Relaxed structures from a DFT study of the fcc Cu(111) / one sheet of 2H-TaS2 / fcc Cu(111) junction

They can include metastable forms and reference structures, such as a clean host or a free molecule. Learned potentials proposed many of the starting structures, and made any amorphous part.

The stack (Cu120S14Ta7), relaxed in r2SCAN+rVV10 under constraints:
141
Lattice="8.7578 0 0 -4.3789 7.5844 0 0 0 37" pbc="T T F"
Cu 2.919 0 6.5
Cu 7.298 0 6.5
Cu 0.73 1.264 6.5
Cu 5.109 1.264 6.5
Cu -1.46 2.528 6.5
Cu 2.919 2.528 6.5
Cu 0.73 3.792 6.5
Cu 5.109 3.792 6.5
Cu -1.46 5.056 6.5
Cu 2.919 5.056 6.5
Cu -3.649 6.32 6.5
Cu 0.73 6.32 6.5
Cu 1.46 0 8.55
Cu 5.839 0 8.55
Cu -0.73 1.264 8.55
Cu 3.649 1.264 8.55
Cu 1.46 2.528 8.55
Cu 5.839 2.528 8.55
Cu -0.73 3.792 8.55
Cu 3.649 3.792 8.55
Cu -2.919 5.056 8.55
Cu 1.46 5.056 8.55
Cu -0.73 6.32 8.55
Cu 3.649 6.32 8.55
Cu 0.004 0.005 10.578
Cu 4.393 0 10.605
Cu 2.202 1.259 10.595
Cu 6.569 1.269 10.604
Cu 0.002 2.53 10.6
Cu 4.382 2.521 10.606
Cu 2.195 3.787 10.602
Cu 6.567 3.789 10.596
Cu 0.009 5.057 10.603
Cu 4.38 5.051 10.58
Cu -2.177 6.318 10.58
Cu 2.196 6.326 10.595
Cu 7.323 0.024 12.643
Cu 0.745 1.261 12.631
Cu -1.457 5.054 12.637
Cu 2.927 5.061 12.633
Cu -3.64 6.32 12.587
Cu -1.435 7.56 12.644
Cu 5.121 1.264 12.689
Cu -1.461 2.548 12.667
Cu 2.919 2.507 12.669
Cu 0.739 3.79 12.663
Cu 5.09 3.793 12.651
Cu 0.762 6.321 12.666
Cu 5.816 5.083 14.633
Cu 3.687 6.331 14.621
Cu -2.916 7.55 14.619
Cu 5.909 0 14.697
Cu 3.636 1.208 14.695
Cu -0.705 1.313 14.677
Cu 1.434 2.498 14.703
Cu 5.817 2.577 14.7
Cu -0.729 3.838 14.703
Cu 3.604 3.78 14.683
Cu 1.504 5.039 14.699
Cu -0.686 6.284 14.682
S 0.113 1.944 16.838
S 2.668 4.12 16.845
S -0.481 5.222 16.847
S -3.606 6.286 16.837
S 3.308 0.874 16.915
S 5.758 3.001 16.927
S 1.991 7.396 16.917
Ta 8.279 0.136 18.445
Ta 2.008 2.309 18.409
Ta -1.115 3.411 18.431
Ta 1.405 5.566 18.432
Ta 5.148 1.225 18.512
Ta 4.529 4.498 18.456
Ta -1.743 6.64 18.453
S 3.22 0.871 20.027
S 0.141 1.976 19.966
S 2.635 4.09 19.973
S -0.456 5.198 20
S 5.776 3.063 20.061
S -3.612 6.297 20.053
S 2.048 7.35 20.068
Cu 2.491 1.111 22.212
Cu 0.245 2.326 22.197
Cu 4.647 2.399 22.235
Cu -1.983 3.597 22.212
Cu 2.433 3.689 22.197
Cu 0.18 4.902 22.204
Cu 4.619 4.936 22.225
Cu -1.95 6.151 22.238
Cu 2.397 6.2 22.227
Cu -4.1 7.397 22.218
Cu 6.81 1.066 22.258
Cu 0.235 7.442 22.283
Cu 0.986 1.104 24.229
Cu -1.217 2.37 24.241
Cu 3.155 2.387 24.232
Cu 0.964 3.632 24.207
Cu 3.155 4.915 24.244
Cu 5.345 1.117 24.278
Cu 5.337 3.652 24.269
Cu -1.234 4.881 24.255
Cu 0.963 6.149 24.26
Cu -3.403 6.162 24.28
Cu -1.226 7.418 24.274
Cu 3.179 7.427 24.268
Cu -0.483 1.115 26.304
Cu 3.885 1.111 26.307
Cu 1.699 2.375 26.291
Cu 6.086 2.377 26.308
Cu -0.479 3.636 26.299
Cu 3.886 3.634 26.304
Cu -2.673 4.9 26.318
Cu 1.703 4.892 26.298
Cu -0.485 6.16 26.309
Cu 3.89 6.161 26.313
Cu -2.681 7.433 26.314
Cu 1.704 7.426 26.306
Cu 2.438 1.107 28.352
Cu 6.817 1.107 28.352
Cu 0.249 2.371 28.352
Cu 4.627 2.371 28.352
Cu -1.941 3.635 28.352
Cu 2.438 3.635 28.352
Cu 0.249 4.899 28.352
Cu 4.627 4.899 28.352
Cu -1.941 6.164 28.352
Cu 2.438 6.164 28.352
Cu -4.13 7.428 28.352
Cu 0.249 7.428 28.352
Cu 0.978 1.107 30.401
Cu 5.357 1.107 30.401
Cu -1.211 2.371 30.401
Cu 3.168 2.371 30.401
Cu 0.978 3.635 30.401
Cu 5.357 3.635 30.401
Cu -1.211 4.899 30.401
Cu 3.168 4.899 30.401
Cu -3.401 6.164 30.401
Cu 0.978 6.164 30.401
Cu -1.211 7.428 30.401
Cu 3.168 7.428 30.401

The stack (Cu120S14Ta7), relaxed in r2SCAN+rVV10 under constraints:
141
Lattice="8.7578 0 0 -4.3789 7.5844 0 0 0 37" pbc="T T F"
Cu 2.919 0 6.5
Cu 7.298 0 6.5
Cu 0.73 1.264 6.5
Cu 5.109 1.264 6.5
Cu -1.46 2.528 6.5
Cu 2.919 2.528 6.5
Cu 0.73 3.792 6.5
Cu 5.109 3.792 6.5
Cu -1.46 5.056 6.5
Cu 2.919 5.056 6.5
Cu -3.649 6.32 6.5
Cu 0.73 6.32 6.5
Cu 1.46 0 8.55
Cu 5.839 0 8.55
Cu -0.73 1.264 8.55
Cu 3.649 1.264 8.55
Cu 1.46 2.528 8.55
Cu 5.839 2.528 8.55
Cu -0.73 3.792 8.55
Cu 3.649 3.792 8.55
Cu -2.919 5.056 8.55
Cu 1.46 5.056 8.55
Cu -0.73 6.32 8.55
Cu 3.649 6.32 8.55
Cu 0.005 0.006 10.595
Cu 2.19 1.268 10.599
Cu 6.576 1.268 10.586
Cu 0.009 2.532 10.609
Cu 4.378 2.526 10.587
Cu -2.177 3.791 10.596
Cu 2.19 3.787 10.605
Cu 0.013 5.05 10.601
Cu 4.38 5.052 10.594
Cu -2.18 6.32 10.595
Cu 2.193 6.315 10.593
Cu 0.007 7.581 10.584
Cu 2.94 0.019 12.635
Cu 5.121 1.264 12.62
Cu 5.125 3.777 12.627
Cu -1.443 5.049 12.649
Cu -3.64 6.325 12.623
Cu 2.913 7.582 12.628
Cu 0.748 1.269 12.668
Cu -1.442 2.508 12.66
Cu 2.941 2.541 12.667
Cu 0.736 3.791 12.695
Cu 2.913 5.057 12.655
Cu 0.72 6.325 12.651
Cu 5.823 5.044 14.622
Cu 3.657 6.344 14.641
Cu 5.824 0.007 14.667
Cu -0.698 1.209 14.689
Cu 3.698 1.286 14.685
Cu 1.51 2.531 14.705
Cu 5.846 2.5 14.672
Cu -0.76 3.75 14.701
Cu 3.678 3.849 14.684
Cu 1.429 5.101 14.702
Cu -0.77 6.319 14.684
Cu -2.872 7.565 14.658
S 4.989 1.334 16.844
S -1.867 6.763 16.837
S 8.094 0.278 16.857
S 1.834 2.418 16.936
S -1.248 3.516 16.92
S 4.345 4.538 16.854
S 1.25 5.637 16.918
Ta 3.128 0.97 18.449
Ta 4.986 6.381 18.389
Ta 1.849 7.479 18.446
Ta -0.031 2.058 18.482
Ta 5.61 3.125 18.452
Ta 2.489 4.21 18.486
Ta -0.638 5.316 18.47
S 8.139 0.217 19.98
S 4.375 4.616 19.99
S -1.933 6.743 19.976
S 4.992 1.326 20.062
S 1.864 2.386 20.056
S -1.287 3.516 20.06
S 1.246 5.679 20.059
Cu 8.573 0.131 22.205
Cu 2.024 1.448 22.222
Cu -0.173 2.685 22.197
Cu -2.269 3.941 22.224
Cu 2.065 3.898 22.202
Cu 4.285 5.144 22.207
Cu -0.092 5.228 22.195
Cu 2.05 6.412 22.219
Cu -2.287 6.51 22.202
Cu 4.259 0.183 22.265
Cu 6.406 1.392 22.279
Cu 4.273 2.653 22.288
Cu 2.777 0.167 24.249
Cu 0.575 1.404 24.233
Cu 0.598 3.934 24.237
Cu -1.577 5.216 24.233
Cu 2.803 5.181 24.237
Cu 4.982 6.461 24.213
Cu 7.154 0.117 24.257
Cu 4.977 1.406 24.315
Cu 2.79 2.675 24.271
Cu 7.167 2.662 24.269
Cu 5.009 3.934 24.262
Cu 0.594 6.467 24.263
Cu 1.327 0.143 26.294
Cu 5.714 0.136 26.322
Cu 3.515 1.408 26.321
Cu 7.901 1.4 26.306
Cu 1.328 2.669 26.3
Cu 5.717 2.674 26.323
Cu -0.856 3.938 26.299
Cu 3.53 3.937 26.308
Cu 1.336 5.197 26.299
Cu 5.716 5.207 26.298
Cu -0.862 6.468 26.303
Cu 3.529 6.458 26.298
Cu 4.258 0.142 28.352
Cu 8.637 0.142 28.352
Cu 2.069 1.406 28.352
Cu 6.448 1.406 28.352
Cu -0.121 2.67 28.352
Cu 4.258 2.67 28.352
Cu 2.069 3.934 28.352
Cu 6.448 3.934 28.352
Cu -0.121 5.198 28.352
Cu 4.258 5.198 28.352
Cu -2.31 6.462 28.352
Cu 2.069 6.462 28.352
Cu 2.799 0.142 30.401
Cu 7.178 0.142 30.401
Cu 0.609 1.406 30.401
Cu 4.988 1.406 30.401
Cu 2.799 2.67 30.401
Cu 7.178 2.67 30.401
Cu 0.609 3.934 30.401
Cu 4.988 3.934 30.401
Cu -1.58 5.198 30.401
Cu 2.799 5.198 30.401
Cu 0.609 6.462 30.401
Cu 4.988 6.462 30.401

The stack (Cu120S14Ta7), relaxed in r2SCAN+rVV10 under constraints:
141
Lattice="8.7578 0 0 -4.3789 7.5844 0 0 0 37" pbc="T T F"
Cu 2.919 0 6.5
Cu 7.298 0 6.5
Cu 0.73 1.264 6.5
Cu 5.109 1.264 6.5
Cu -1.46 2.528 6.5
Cu 2.919 2.528 6.5
Cu 0.73 3.792 6.5
Cu 5.109 3.792 6.5
Cu -1.46 5.056 6.5
Cu 2.919 5.056 6.5
Cu -3.649 6.32 6.5
Cu 0.73 6.32 6.5
Cu 1.46 0 8.55
Cu 5.839 0 8.55
Cu -0.73 1.264 8.55
Cu 3.649 1.264 8.55
Cu 1.46 2.528 8.55
Cu 5.839 2.528 8.55
Cu -0.73 3.792 8.55
Cu 3.649 3.792 8.55
Cu -2.919 5.056 8.55
Cu 1.46 5.056 8.55
Cu -0.73 6.32 8.55
Cu 3.649 6.32 8.55
Cu 4.381 0.008 10.597
Cu 2.195 1.26 10.611
Cu 6.573 1.265 10.595
Cu 0.007 2.52 10.601
Cu 4.377 2.528 10.601
Cu -2.184 3.792 10.606
Cu 2.189 3.784 10.587
Cu 0.006 5.059 10.593
Cu 4.387 5.053 10.586
Cu -2.177 6.323 10.602
Cu 2.195 6.322 10.574
Cu -4.365 7.58 10.593
Cu 0.725 3.788 12.637
Cu 2.917 5.053 12.6
Cu -3.623 6.301 12.642
Cu 0.751 6.344 12.623
Cu 2.939 7.574 12.619
Cu 2.943 0.006 12.683
Cu 0.735 1.241 12.674
Cu 5.119 1.285 12.657
Cu -1.451 2.519 12.659
Cu 2.905 2.535 12.671
Cu 5.105 3.796 12.653
Cu -1.434 5.062 12.659
Cu 1.458 5.065 14.614
Cu 3.657 6.286 14.616
Cu 5.875 0.03 14.653
Cu 8.003 1.216 14.695
Cu 3.665 1.313 14.694
Cu 1.406 2.518 14.691
Cu 5.84 2.575 14.702
Cu -0.727 3.771 14.693
Cu 3.618 3.838 14.676
Cu -2.874 5.039 14.692
Cu -0.652 6.319 14.695
Cu -2.899 7.532 14.692
S 3.285 4.913 16.848
S 6.986 0.568 16.854
S 3.878 1.627 16.915
S 0.78 2.724 16.89
S 6.388 3.822 16.853
S 0.128 5.968 16.879
S -2.99 7.094 16.912
Ta 0.098 0.927 18.448
Ta 2.651 3.122 18.443
Ta 5.769 2.018 18.452
Ta -0.494 4.169 18.452
Ta 5.142 5.262 18.454
Ta 2.016 6.339 18.452
Ta -1.104 7.403 18.462
S 6.991 0.573 20.049
S 3.871 1.641 19.99
S 0.786 2.724 19.993
S 3.282 4.903 20.041
S 0.138 5.958 20.046
S -3.003 7.096 20.002
S 6.389 3.819 20.057
Cu 1.367 0.034 22.213
Cu 7.892 1.302 22.22
Cu 3.558 1.392 22.209
Cu 1.29 2.605 22.208
Cu 5.725 2.657 22.22
Cu -0.867 3.86 22.23
Cu 3.499 3.927 22.217
Cu 5.751 5.128 22.229
Cu -0.785 6.405 22.212
Cu 5.761 0.11 22.25
Cu 1.318 5.158 22.257
Cu 3.534 6.377 22.275
Cu 4.263 0.094 24.241
Cu 2.074 1.348 24.214
Cu 4.259 2.633 24.241
Cu 2.065 3.868 24.247
Cu -2.283 6.401 24.247
Cu 8.652 0.087 24.256
Cu 6.442 1.368 24.269
Cu -0.13 2.6 24.251
Cu 6.454 3.879 24.283
Cu -0.123 5.126 24.273
Cu 4.281 5.141 24.274
Cu 2.07 6.407 24.28
Cu 2.804 0.091 26.3
Cu 7.189 0.091 26.31
Cu 4.99 1.349 26.305
Cu 0.625 1.354 26.303
Cu 2.807 2.609 26.298
Cu 7.19 2.614 26.318
Cu 0.623 3.874 26.309
Cu 4.995 3.874 26.317
Cu -1.574 5.145 26.32
Cu 2.809 5.138 26.309
Cu 0.612 6.408 26.309
Cu 5 6.412 26.31
Cu 1.354 0.085 28.355
Cu 5.733 0.085 28.355
Cu 3.543 1.35 28.355
Cu 7.922 1.35 28.355
Cu 1.354 2.614 28.355
Cu 5.733 2.614 28.355
Cu -0.836 3.878 28.355
Cu 3.543 3.878 28.355
Cu 1.354 5.142 28.355
Cu 5.733 5.142 28.355
Cu -0.836 6.406 28.355
Cu 3.543 6.406 28.355
Cu 4.273 0.085 30.404
Cu 8.652 0.085 30.404
Cu 2.084 1.35 30.404
Cu 6.462 1.35 30.404
Cu -0.106 2.614 30.404
Cu 4.273 2.614 30.404
Cu 2.084 3.878 30.404
Cu 6.462 3.878 30.404
Cu -0.106 5.142 30.404
Cu 4.273 5.142 30.404
Cu -2.295 6.406 30.404
Cu 2.084 6.406 30.404

The stack (Cu120S14Ta7), relaxed in r2SCAN+rVV10 under constraints:
141
Lattice="8.7578 0 0 -4.3789 7.5844 0 0 0 37" pbc="T T F"
Cu 2.919 0 6.5
Cu 7.298 0 6.5
Cu 0.73 1.264 6.5
Cu 5.109 1.264 6.5
Cu -1.46 2.528 6.5
Cu 2.919 2.528 6.5
Cu 0.73 3.792 6.5
Cu 5.109 3.792 6.5
Cu -1.46 5.056 6.5
Cu 2.919 5.056 6.5
Cu -3.649 6.32 6.5
Cu 0.73 6.32 6.5
Cu 1.46 0 8.55
Cu 5.839 0 8.55
Cu -0.73 1.264 8.55
Cu 3.649 1.264 8.55
Cu 1.46 2.528 8.55
Cu 5.839 2.528 8.55
Cu -0.73 3.792 8.55
Cu 3.649 3.792 8.55
Cu -2.919 5.056 8.55
Cu 1.46 5.056 8.55
Cu -0.73 6.32 8.55
Cu 3.649 6.32 8.55
Cu 2.188 1.262 10.597
Cu 6.574 1.257 10.598
Cu 0.002 2.522 10.579
Cu 4.387 2.529 10.603
Cu -2.184 3.797 10.589
Cu 2.204 3.791 10.586
Cu 0.006 5.059 10.577
Cu 4.389 5.059 10.607
Cu -2.191 6.327 10.598
Cu 2.202 6.315 10.601
Cu 0.004 7.583 10.601
Cu 4.38 7.579 10.609
Cu -1.456 2.529 12.621
Cu 2.927 2.526 12.644
Cu 0.741 3.787 12.59
Cu -1.44 5.08 12.626
Cu 0.746 6.305 12.639
Cu 2.92 0.015 12.66
Cu 0.711 1.269 12.653
Cu 5.119 1.259 12.657
Cu 5.14 3.8 12.661
Cu 2.944 5.035 12.663
Cu -3.639 6.33 12.689
Cu 2.914 7.568 12.677
Cu 1.446 2.553 14.644
Cu -0.709 3.802 14.592
Cu 1.462 5.006 14.647
Cu 1.45 0.065 14.702
Cu 3.657 1.292 14.694
Cu 7.98 1.268 14.685
Cu 5.876 2.512 14.684
Cu 3.708 3.753 14.692
Cu -2.853 5.072 14.689
Cu 3.641 6.284 14.704
Cu -0.715 6.351 14.673
Cu 1.421 7.545 14.704
S 0.943 3.906 16.826
S 0.296 7.182 16.839
S 1.544 0.63 16.917
S 7.192 1.739 16.875
S 4.044 2.849 16.87
S -2.265 4.998 16.895
S 3.43 6.092 16.94
Ta 3.43 1.04 18.444
Ta -0.334 5.351 18.395
Ta 0.301 2.108 18.454
Ta 5.918 3.179 18.454
Ta 2.794 4.263 18.462
Ta -3.471 6.444 18.499
Ta 2.167 7.539 18.461
S 7.184 1.759 20.048
S 0.887 3.931 19.982
S -2.175 5.002 19.996
S 0.285 7.131 19.972
S 1.564 0.674 20.056
S 4.05 2.826 20.068
S 3.39 6.073 20.062
Cu 2.55 0.347 22.215
Cu 6.975 0.394 22.206
Cu 0.444 1.601 22.213
Cu 7.007 2.84 22.216
Cu 0.465 4.14 22.202
Cu -1.802 5.357 22.206
Cu 2.623 5.458 22.219
Cu 0.381 6.717 22.197
Cu 4.764 6.653 22.211
Cu 4.758 1.64 22.255
Cu 2.633 2.898 22.257
Cu 4.79 4.115 22.27
Cu 5.521 0.359 24.247
Cu -1.034 4.141 24.228
Cu 1.135 5.423 24.221
Cu -1.06 6.662 24.223
Cu 1.129 0.335 24.267
Cu 3.322 1.598 24.275
Cu 7.73 1.617 24.265
Cu 1.146 2.874 24.254
Cu 5.537 2.882 24.278
Cu 3.316 4.16 24.277
Cu 5.511 5.412 24.258
Cu 3.318 6.694 24.264
Cu 2.589 0.34 26.312
Cu 6.967 0.36 26.314
Cu 0.409 1.614 26.315
Cu 4.782 1.616 26.315
Cu 2.591 2.877 26.316
Cu 6.98 2.884 26.313
Cu 0.407 4.147 26.301
Cu 4.778 4.145 26.316
Cu -1.787 5.404 26.302
Cu 2.582 5.415 26.311
Cu 0.397 6.674 26.3
Cu 4.773 6.668 26.316
Cu 4.043 0.353 28.356
Cu 8.422 0.353 28.356
Cu 1.854 1.617 28.356
Cu 6.233 1.617 28.356
Cu -0.336 2.881 28.356
Cu 4.043 2.881 28.356
Cu 1.854 4.145 28.356
Cu 6.233 4.145 28.356
Cu -0.336 5.409 28.356
Cu 4.043 5.409 28.356
Cu -2.525 6.673 28.356
Cu 1.854 6.673 28.356
Cu 1.124 0.353 30.405
Cu 5.503 0.353 30.405
Cu 3.313 1.617 30.405
Cu 7.692 1.617 30.405
Cu 1.124 2.881 30.405
Cu 5.503 2.881 30.405
Cu -1.066 4.145 30.405
Cu 3.313 4.145 30.405
Cu 1.124 5.409 30.405
Cu 5.503 5.409 30.405
Cu -1.066 6.673 30.405
Cu 3.313 6.673 30.405

The stack (Cu120S14Ta7), relaxed in r2SCAN+rVV10 under constraints:
141
Lattice="8.7578 0 0 -4.3789 7.5844 0 0 0 37" pbc="T T F"
Cu 0.187 0.18 6.5
Cu 4.566 0.18 6.5
Cu 2.376 1.444 6.5
Cu 6.755 1.444 6.5
Cu 0.187 2.708 6.5
Cu 4.565 2.708 6.5
Cu -2.003 3.972 6.5
Cu 2.376 3.972 6.5
Cu 0.187 5.236 6.5
Cu 4.566 5.236 6.5
Cu -2.003 6.501 6.5
Cu 2.376 6.501 6.5
Cu 3.106 0.18 8.55
Cu 7.485 0.18 8.55
Cu 0.916 1.444 8.55
Cu 5.295 1.444 8.55
Cu -1.273 2.708 8.55
Cu 3.106 2.708 8.55
Cu 0.916 3.972 8.55
Cu 5.295 3.972 8.55
Cu -1.273 5.236 8.55
Cu 3.106 5.236 8.55
Cu -3.462 6.501 8.55
Cu 0.916 6.501 8.55
Cu 1.647 0.184 10.606
Cu 6.027 0.171 10.594
Cu -0.538 1.434 10.599
Cu 3.837 1.448 10.588
Cu 1.656 2.712 10.591
Cu 6.037 2.7 10.587
Cu -0.534 3.968 10.588
Cu 3.854 3.977 10.592
Cu -2.723 5.239 10.6
Cu 1.656 5.238 10.592
Cu -0.546 6.504 10.591
Cu 3.846 6.499 10.609
Cu 4.567 0.195 12.635
Cu 0.2 2.692 12.636
Cu 4.592 2.706 12.63
Cu -1.992 3.963 12.63
Cu 2.416 3.974 12.636
Cu 0.199 5.249 12.623
Cu 0.195 0.177 12.696
Cu 6.757 1.422 12.65
Cu 2.391 1.46 12.657
Cu 4.598 5.235 12.68
Cu -1.994 6.518 12.672
Cu 2.391 6.498 12.667
Cu -0.525 3.985 14.617
Cu 6.004 0.144 14.7
Cu 1.661 0.237 14.71
Cu -0.586 1.451 14.702
Cu 3.853 1.475 14.684
Cu 1.634 2.739 14.676
Cu 6.049 2.698 14.675
Cu 3.895 3.937 14.696
Cu -2.655 5.245 14.696
Cu 1.663 5.19 14.657
Cu -0.503 6.527 14.676
Cu 3.85 6.46 14.711
S 1.244 3.975 16.835
S 0.594 7.263 16.844
S 1.833 0.709 16.927
S 7.495 1.816 16.897
S 4.343 2.92 16.859
S -1.964 5.075 16.885
S 3.719 6.175 16.944
Ta 3.726 1.118 18.447
Ta -0.036 5.427 18.396
Ta 6.84 0.03 18.472
Ta 0.6 2.187 18.469
Ta 6.214 3.258 18.455
Ta 3.094 4.339 18.464
Ta -3.174 6.516 18.498
S 1.187 4.012 19.991
S -1.877 5.08 19.994
S 0.576 7.207 19.975
S 1.864 0.744 20.057
S 7.476 1.837 20.059
S 4.351 2.902 20.068
S 3.689 6.149 20.068
Cu 2.787 0.44 22.219
Cu 7.216 0.488 22.213
Cu 0.679 1.695 22.224
Cu -1.509 2.935 22.221
Cu 0.71 4.234 22.207
Cu -1.557 5.449 22.209
Cu 2.867 5.548 22.224
Cu -3.754 6.743 22.218
Cu 0.627 6.811 22.202
Cu 4.997 1.736 22.253
Cu 2.867 2.989 22.27
Cu 5.03 4.206 22.276
Cu 5.76 0.454 24.25
Cu -0.792 4.234 24.234
Cu 1.376 5.517 24.227
Cu -0.819 6.756 24.226
Cu 1.369 0.428 24.272
Cu -0.79 1.71 24.273
Cu 3.564 1.69 24.28
Cu 1.385 2.966 24.265
Cu 5.779 2.974 24.283
Cu 3.558 4.252 24.285
Cu -3.004 5.504 24.262
Cu 3.558 6.787 24.27
Cu 2.83 0.433 26.317
Cu 7.206 0.453 26.32
Cu 0.649 1.706 26.322
Cu 5.023 1.709 26.321
Cu -1.537 2.978 26.319
Cu 2.833 2.969 26.322
Cu 0.647 4.24 26.308
Cu 5.02 4.238 26.322
Cu -1.545 5.497 26.307
Cu 2.822 5.507 26.317
Cu -3.744 6.76 26.322
Cu 0.638 6.767 26.305
Cu -0.095 0.445 28.362
Cu 4.284 0.445 28.362
Cu 2.094 1.71 28.362
Cu 6.473 1.71 28.362
Cu -0.095 2.974 28.362
Cu 4.284 2.974 28.362
Cu -2.284 4.238 28.362
Cu 2.094 4.238 28.362
Cu -0.095 5.502 28.362
Cu 4.284 5.502 28.362
Cu -2.284 6.766 28.362
Cu 2.094 6.766 28.362
Cu 1.365 0.445 30.411
Cu 5.744 0.445 30.411
Cu -0.825 1.71 30.411
Cu 3.554 1.71 30.411
Cu 1.365 2.974 30.411
Cu 5.744 2.974 30.411
Cu -0.825 4.238 30.411
Cu 3.554 4.238 30.411
Cu -3.014 5.502 30.411
Cu 1.365 5.502 30.411
Cu -0.825 6.766 30.411
Cu 3.554 6.766 30.411

The stack (Cu119S14Ta7), relaxed in r2SCAN+rVV10 under constraints:
140
Lattice="8.7578 0 0 -4.3789 7.5844 0 0 0 37" pbc="T T F"
Cu 2.919 0 6.5
Cu 7.298 0 6.5
Cu 0.73 1.264 6.5
Cu 5.109 1.264 6.5
Cu -1.46 2.528 6.5
Cu 2.919 2.528 6.5
Cu 0.73 3.792 6.5
Cu 5.109 3.792 6.5
Cu -1.46 5.056 6.5
Cu 2.919 5.056 6.5
Cu -3.649 6.32 6.5
Cu 0.73 6.32 6.5
Cu 1.46 0 8.55
Cu 5.839 0 8.55
Cu -0.73 1.264 8.55
Cu 3.649 1.264 8.55
Cu 1.46 2.528 8.55
Cu 5.839 2.528 8.55
Cu -0.73 3.792 8.55
Cu 3.649 3.792 8.55
Cu -2.919 5.056 8.55
Cu 1.46 5.056 8.55
Cu -0.73 6.32 8.55
Cu 3.649 6.32 8.55
Cu 4.386 0.005 10.591
Cu 2.195 1.265 10.596
Cu 6.582 1.263 10.59
Cu 0.013 2.528 10.595
Cu 4.388 2.528 10.591
Cu -2.172 3.795 10.598
Cu 2.196 3.787 10.595
Cu 4.385 5.048 10.597
Cu 0.008 5.058 10.594
Cu -2.187 6.325 10.599
Cu 2.193 6.317 10.589
Cu -4.371 7.582 10.593
Cu 2.957 0.015 12.646
Cu 5.153 1.255 12.645
Cu -1.442 2.502 12.644
Cu 5.136 3.782 12.649
Cu 2.908 5.07 12.642
Cu 5.104 6.315 12.649
Cu 0.742 6.354 12.644
Cu 2.908 7.568 12.641
Cu 0.747 1.248 12.65
Cu 2.945 2.538 12.651
Cu 0.73 3.794 12.65
Cu -1.44 5.074 12.652
Cu 8.033 1.2 14.639
Cu 3.726 1.292 14.64
Cu 1.418 5.085 14.634
Cu 1.474 2.52 14.654
Cu 5.849 2.5 14.681
Cu -0.772 3.753 14.664
Cu 3.659 3.863 14.657
Cu -2.905 5.064 14.681
Cu -0.679 6.335 14.685
Cu 3.624 6.349 14.678
Cu -2.846 7.552 14.66
S 7.726 0.355 16.769
S 4.548 1.423 16.778
S -1.676 3.597 16.809
S 3.955 4.624 16.815
S 0.824 5.71 16.763
S -2.343 6.83 16.811
S 1.452 2.49 16.881
Ta 2.7 6.111 18.333
Ta -0.431 7.184 18.334
Ta 0.807 0.684 18.408
Ta 6.448 1.773 18.353
Ta 3.333 2.843 18.411
Ta 0.19 3.941 18.394
Ta 5.817 5.019 18.391
S 7.668 0.304 19.923
S 4.603 1.371 19.924
S 0.825 5.772 19.888
S 1.44 2.496 20.004
S -1.683 3.574 19.976
S 3.915 4.676 19.962
S -2.285 6.835 19.954
Cu 5.067 0.986 22.136
Cu 0.789 3.467 22.143
Cu 2.998 4.777 22.144
Cu 0.765 5.998 22.126
Cu -1.487 7.24 22.134
Cu 2.946 7.351 22.132
Cu 0.741 0.984 22.17
Cu 2.918 2.223 22.159
Cu 7.293 2.263 22.159
Cu 5.113 3.505 22.222
Cu -1.44 4.708 22.161
Cu 5.139 6.03 22.183
Cu 1.469 7.29 24.141
Cu 3.647 0.949 24.172
Cu 8.038 0.983 24.188
Cu 1.476 2.226 24.212
Cu 5.851 2.22 24.193
Cu -0.692 3.496 24.192
Cu 3.653 3.485 24.203
Cu 1.489 4.757 24.157
Cu 5.858 4.766 24.209
Cu -0.71 6.018 24.156
Cu 3.654 6.041 24.177
Cu -2.915 7.296 24.201
Cu 2.212 0.968 26.246
Cu 6.584 0.959 26.232
Cu 0.015 2.231 26.247
Cu 4.398 2.227 26.237
Cu 2.202 3.501 26.243
Cu 6.589 3.494 26.237
Cu 0.02 4.767 26.231
Cu 4.392 4.762 26.236
Cu -2.165 6.029 26.238
Cu 2.2 6.025 26.224
Cu 0.022 7.287 26.224
Cu 4.392 7.287 26.239
Cu 0.753 0.967 28.282
Cu 5.132 0.967 28.282
Cu 2.942 2.231 28.282
Cu 7.321 2.231 28.282
Cu 0.753 3.495 28.282
Cu 5.132 3.495 28.282
Cu -1.437 4.759 28.282
Cu 2.942 4.759 28.282
Cu 0.753 6.023 28.282
Cu 5.132 6.023 28.282
Cu -1.437 7.287 28.282
Cu 2.942 7.287 28.282
Cu 3.672 0.967 30.331
Cu 8.051 0.967 30.331
Cu 1.483 2.231 30.331
Cu 5.862 2.231 30.331
Cu -0.707 3.495 30.331
Cu 3.672 3.495 30.331
Cu 1.483 4.759 30.331
Cu 5.862 4.759 30.331
Cu -0.707 6.023 30.331
Cu 3.672 6.023 30.331
Cu -2.896 7.287 30.331
Cu 1.483 7.287 30.331
